Relaxed structures from a DFT study of N on O's site in Si2N2O (Cmc21)

They can include metastable forms, forms that only their symmetry keeps from distorting, and reference structures, such as a clean host or a free molecule. Many lattices were held, and may come from another functional. Learned potentials proposed many of the starting structures, and made any amorphous part.

A supercell with the defect (65 N, 31 O and 64 Si atoms, net moment 1 μB), relaxed in HSE06:
160
Lattice="4.4423 8.2515 -9.7118 -4.4423 -8.2515 -9.7118 -13.327 -2.7505 0" pbc="T T T"
N -1.948 -0.679 -18.669
Si -11.752 -3.579 -16.997
Si -10.462 -0.827 -16.997
Si -7.315 -0.827 -16.998
Si -1.572 -0.829 -16.997
O -13.326 -3.903 -16.755
O -8.889 -1.145 -16.757
N -11.381 -2.071 -16.24
N -6.401 -2.071 -16.239
N -2.497 -2.067 -16.241
N -6.937 0.678 -16.24
N -1.945 0.679 -16.241
Si -10.44 -4.661 -14.572
Si -7.301 -4.669 -14.569
Si -11.752 -1.923 -14.567
Si -6.023 -1.917 -14.57
Si -2.884 -1.91 -14.573
Si -10.458 0.826 -14.568
Si -7.312 0.826 -14.568
Si -1.573 0.826 -14.569
O -8.87 -4.326 -14.336
O -4.453 -1.571 -14.34
O 0.001 1.144 -14.325
O -8.886 1.15 -14.331
N -10.793 -6.17 -13.815
N -11.374 -3.43 -13.812
N -6.377 -3.429 -13.812
N -2.534 -3.42 -13.815
N -10.833 -0.681 -13.811
N -6.948 -0.682 -13.811
N -1.949 -0.681 -13.813
N -6.388 2.065 -13.811
N -2.496 2.066 -13.813
Si -10.452 -6.326 -12.134
Si -7.308 -6.327 -12.139
Si -11.751 -3.578 -12.14
Si -6.016 -3.574 -12.137
Si -2.873 -3.574 -12.133
Si -10.461 -0.827 -12.138
Si -7.315 -0.827 -12.138
Si -1.572 -0.827 -12.141
Si -6.016 1.921 -12.139
Si -2.868 1.921 -12.141
Si -1.575 4.673 -12.139
Si 1.574 4.674 -12.138
O -8.88 -6.646 -11.889
O -13.325 -3.897 -11.906
O -4.445 -3.892 -11.883
O -8.888 -1.146 -11.894
O -4.442 1.601 -11.898
O 0 4.356 -11.899
N -15.284 -7.573 -11.382
N -11.369 -7.573 -11.382
N -10.832 -4.819 -11.382
N -6.936 -4.819 -11.385
N -11.379 -2.071 -11.383
N -6.394 -2.068 -11.382
N -2.492 -2.068 -11.381
N -10.835 0.68 -11.381
N -6.937 0.68 -11.382
N -1.946 0.68 -11.385
N -6.391 3.429 -11.384
N -2.494 3.429 -11.385
N 1.949 6.181 -11.384
Si -16.194 -10.174 -9.714
Si -14.902 -7.424 -9.714
Si -11.753 -7.424 -9.715
Si -6.014 -7.424 -9.713
Si -10.458 -4.674 -9.711
Si -7.31 -4.674 -9.713
Si -11.751 -1.922 -9.71
Si -6.018 -1.921 -9.71
Si -2.868 -1.922 -9.711
Si -10.459 0.828 -9.71
Si -7.312 0.827 -9.71
Si -1.571 0.828 -9.713
Si -6.017 3.578 -9.713
Si -2.869 3.578 -9.714
Si -1.576 6.33 -9.715
Si 1.573 6.329 -9.713
O -13.328 -7.105 -9.478
O -4.441 -7.106 -9.472
O -8.884 -4.356 -9.471
O -4.443 -1.603 -9.472
O -8.885 1.148 -9.47
O 0.002 1.145 -9.471
O -4.442 3.895 -9.472
O -0.001 6.648 -9.473
N -15.277 -8.931 -8.956
N -11.38 -8.931 -8.957
N -10.834 -6.181 -8.956
N -6.934 -6.181 -8.957
N -11.376 -3.431 -8.956
N -6.391 -3.431 -8.958
N -2.493 -3.429 -8.956
N -10.832 -0.679 -8.953
N -6.938 -0.679 -8.953
N -1.948 -0.679 -8.956
N -6.391 2.071 -8.955
N -2.489 2.072 -8.958
N -6.936 4.821 -8.956
N -1.952 4.823 -8.958
N 1.948 4.823 -8.956
Si -10.458 -6.332 -7.285
Si -7.31 -6.332 -7.286
Si -11.75 -3.582 -7.286
Si -6.018 -3.581 -7.287
Si -2.869 -3.579 -7.285
Si -10.462 -0.823 -7.278
Si -7.309 -0.823 -7.279
Si -1.571 -0.829 -7.285
Si -6.008 1.926 -7.286
Si -2.861 1.925 -7.286
Si -1.579 4.678 -7.287
Si 1.567 4.677 -7.287
O -8.884 -6.653 -7.047
O -13.324 -3.898 -7.045
O -4.443 -3.895 -7.045
O -8.885 -1.128 -7.038
O -4.435 1.612 -7.048
O -0.006 4.367 -7.048
N -15.279 -7.573 -6.527
N -10.831 -4.825 -6.528
N -6.937 -4.825 -6.529
N -11.376 -2.076 -6.528
N -6.395 -2.076 -6.529
N -2.487 -2.074 -6.528
N -10.858 0.678 -6.523
N -6.911 0.679 -6.523
N -1.95 0.677 -6.529
N -6.384 3.434 -6.529
N -2.485 3.429 -6.528
Si -10.458 -4.679 -4.856
Si -7.311 -4.679 -4.858
Si -11.765 -1.94 -4.86
Si -6.005 -1.94 -4.861
Si -2.861 -1.929 -4.857
Si -1.583 0.825 -4.857
Si -10.51 0.823 -4.842
Si -7.26 0.822 -4.842
O -8.885 -4.357 -4.616
O -4.435 -1.616 -4.625
O -0.008 1.137 -4.621
N -8.885 1.044 -4.412
N -11.383 -3.441 -4.101
N -6.387 -3.441 -4.101
N -2.49 -3.433 -4.097
N -10.867 -0.691 -4.095
N -6.902 -0.691 -4.096
N -1.952 -0.681 -4.098
N -2.497 2.072 -4.101
Si -11.752 -3.579 -2.426
Si -10.456 -0.824 -2.429
Si -7.313 -0.824 -2.43
Si -1.573 -0.828 -2.428
O -13.326 -3.897 -2.187
O -8.885 -1.161 -2.192
N -11.375 -2.072 -1.672
N -6.394 -2.071 -1.673
N -1.945 0.681 -1.673
